Relaxed structures from a DFT study of the aqueous equilibrium [TiCl2(H2O)4]²⁺ + Cl⁻ ⇌ [TiCl3(H2O)3]⁺ + H2O

They can include metastable forms and fragments. Learned potentials proposed many of the starting structures.

A dissolved species (3 Cl, 6 H, 3 O and 1 Ti atoms, charge +1, singlet), relaxed in B3LYP-D4 in a continuum of water:
13
pbc="F F F"
Ti -0.587 0.729 0.096
Cl -1.669 1.002 2.036
Cl 0.201 2.813 -0.123
Cl -2.339 0.905 -1.285
O 1.023 0.06 1.277
O 0.777 0.231 -1.432
O -0.938 -1.346 0.004
H 0.97 -0.702 -1.631
H -0.268 -1.979 0.316
H 1.77 -0.42 0.877
H 0.929 -0.254 2.193
H 1.581 0.743 -1.628
H -1.45 -1.781 -0.699

A dissolved species with 12 outer waters (3 Cl, 30 H, 15 O and 1 Ti atoms, charge +1, singlet), relaxed in B3LYP-D4 in a continuum of water:
49
pbc="F F F"
Ti -1.203 1.648 0.372
Cl -1.883 1.733 2.554
Cl -0.549 3.843 0.318
Cl -3.232 1.99 -0.62
O 0.653 1.01 1.095
O -0.233 1.432 -1.4
O -1.599 -0.316 0.256
H -0.071 0.508 -1.782
H -1.095 -0.996 0.816
H 1.076 0.223 0.632
H 0.857 0.916 2.075
H 0.579 1.991 -1.618
H -1.95 -0.823 -0.545
O 1.679 -1.125 -0.064
H 2.636 -1.175 -0.203
H 1.256 -1.162 -0.959
O 0.216 -0.961 -2.337
H -0.662 -1.407 -2.275
H 0.517 -1.014 -3.277
O 1.956 3.591 3.399
H 1.168 4.155 3.364
H 2.257 3.52 2.467
O 1.051 -1.078 -4.935
H 1.872 -1.583 -5.052
H 1.252 -0.201 -5.3
O -0.315 -2.153 1.562
H 0.562 -1.984 1.156
H -0.248 -1.895 2.518
O 1.395 0.937 3.623
H 1.554 1.917 3.683
H 2.279 0.538 3.656
O -0.264 -1.263 4.124
H 0.26 -0.434 4.076
H 0.196 -1.814 4.775
O 2.739 2.893 0.732
H 3.575 2.414 0.846
H 2.042 2.208 0.835
O -1.893 -3.936 0.121
H -1.296 -3.412 0.703
H -1.366 -4.697 -0.164
O -2.248 -1.91 -1.681
H -3.13 -1.872 -2.126
H -2.211 -2.739 -1.142
O 1.9 2.867 -1.932
H 2.526 2.368 -2.48
H 2.339 2.958 -1.054
O -4.66 -1.67 -2.946
H -5.407 -1.631 -2.328
H -4.873 -2.408 -3.539

A dissolved species with 12 outer waters (3 Cl, 30 H, 15 O and 1 Ti atoms, charge +1, singlet), relaxed in B3LYP-D4 in a continuum of water:
49
pbc="F F F"
Ti -1.261 1.284 1.19
Cl -1.889 1.909 3.283
Cl -0.681 3.405 0.456
Cl -3.326 1.326 0.22
O 0.586 0.938 1.992
O -0.336 0.643 -0.541
O -1.591 -0.671 1.492
H -0.131 -0.346 -0.604
H -0.932 -1.23 2.027
H 1.257 0.397 1.478
H 0.702 0.682 2.957
H 0.512 1.094 -0.834
H -1.996 -1.267 0.781
O 0.016 -2.118 2.923
H 0.751 -2.439 2.377
H 0.42 -1.462 3.539
O -1.643 1.169 -2.997
H -1.289 1.006 -2.099
H -2.014 2.079 -2.937
O 2.055 1.416 -1.324
H 2.403 2.297 -1.118
H 2.459 0.801 -0.672
O 0.98 -0.001 4.408
H 0.466 0.316 5.166
H 1.935 0.027 4.681
O 3.595 0.057 5.103
H 4.045 -0.784 4.92
H 4.097 0.717 4.598
O -2.393 -1.541 -2.927
H -2.356 -0.563 -3.001
H -1.488 -1.817 -3.188
O 2.329 -0.522 0.623
H 3.02 -0.99 1.115
H 1.763 -1.208 0.199
O 0.965 0.635 -3.852
H 0.043 0.94 -3.687
H 1.45 0.908 -3.046
O 0.381 -1.884 -0.73
H -0.411 -2.377 -0.448
H 0.446 -2.025 -1.709
O 0.354 -1.972 -3.428
H 0.832 -2.586 -4.005
H 0.66 -1.056 -3.668
O -2.416 -2.313 -0.341
H -2.491 -2.004 -1.287
H -3.194 -2.863 -0.164
O -2.516 3.752 -2.424
H -2.087 4.453 -2.94
H -2.077 3.787 -1.555
